Relaxed structures from a DFT study of gaseous Sc(OMe); name: methoxoscandium

They can include metastable forms and fragments. An ion may have rearranged or come apart. Learned potentials proposed many of the starting structures.

The neutral form of Sc(OMe) (1 C, 3 H, 1 O and 1 Sc atoms, singlet), relaxed in ωB97X-D3(BJ):
6
pbc="F F F"
Sc -0.047 -1.365 2.241
C 0.011 0.301 -0.494
O -0.017 -0.432 0.699
H -0.044 1.373 -0.28
H 0.937 0.098 -1.041
H -0.839 0.025 -1.126

The cation of Sc(OMe) (1 C, 3 H, 1 O and 1 Sc atoms, charge +1, doublet), relaxed in ωB97X-D3(BJ):
6
pbc="F F F"
Sc -0.021 -1.392 2.23
C 0.005 0.313 -0.501
O -0.007 -0.443 0.701
H -0.034 1.378 -0.263
H 0.919 0.099 -1.058
H -0.861 0.045 -1.109

The anion of Sc(OMe) (1 C, 3 H, 1 O and 1 Sc atoms, charge -1, doublet), relaxed in ωB97X-D3(BJ):
6
pbc="F F F"
Sc -0.026 -1.448 2.319
C 0.005 0.305 -0.488
O -0.007 -0.43 0.678
H -0.038 1.389 -0.292
H 0.918 0.122 -1.08
H -0.853 0.062 -1.137
